Relaxed crystal structures

YbAg (Pm-3m), relaxed in r2SCAN:
{"group": "Pm-3m", "cell": {"a": 3.617}, "sites": [["Yb", "1a", 0, 0, 0], ["Ag", "1b", 0.5, 0.5, 0.5]]}

BaHg (Pm-3m), relaxed in r2SCAN:
{"group": "Pm-3m", "cell": {"a": 4.165}, "sites": [["Ba", "1a", 0, 0, 0], ["Hg", "1b", 0.5, 0.5, 0.5]]}

CaPd (Pm-3m), relaxed in r2SCAN:
{"group": "Pm-3m", "cell": {"a": 3.504}, "sites": [["Ca", "1a", 0, 0, 0], ["Pd", "1b", 0.5, 0.5, 0.5]]}

RaBa (Pm-3m), relaxed in r2SCAN:
{"group": "Pm-3m", "cell": {"a": 5.156}, "sites": [["Ba", "1a", 0, 0, 0], ["Ra", "1b", 0.5, 0.5, 0.5]]}

BaAg (Pm-3m), relaxed in r2SCAN:
{"group": "Pm-3m", "cell": {"a": 4.08}, "sites": [["Ba", "1a", 0, 0, 0], ["Ag", "1b", 0.5, 0.5, 0.5]]}

BaSr (Pm-3m), relaxed in r2SCAN:
{"group": "Pm-3m", "cell": {"a": 4.95}, "sites": [["Ba", "1a", 0, 0, 0], ["Sr", "1b", 0.5, 0.5, 0.5]]}

RaSr (Pm-3m), relaxed in r2SCAN:
{"group": "Pm-3m", "cell": {"a": 5.055}, "sites": [["Ra", "1a", 0, 0, 0], ["Sr", "1b", 0.5, 0.5, 0.5]]}

SrCa (Pm-3m), relaxed in r2SCAN:
{"group": "Pm-3m", "cell": {"a": 4.631}, "sites": [["Ca", "1a", 0, 0, 0], ["Sr", "1b", 0.5, 0.5, 0.5]]}

NaBa (Pm-3m), relaxed in PBE:
{"group": "Pm-3m", "cell": {"a": 4.693}, "sites": [["Ba", "1a", 0, 0, 0], ["Na", "1b", 0.5, 0.5, 0.5]]}

BaPt (Pm-3m), relaxed in r2SCAN:
{"group": "Pm-3m", "cell": {"a": 3.829}, "sites": [["Ba", "1a", 0, 0, 0], ["Pt", "1b", 0.5, 0.5, 0.5]]}
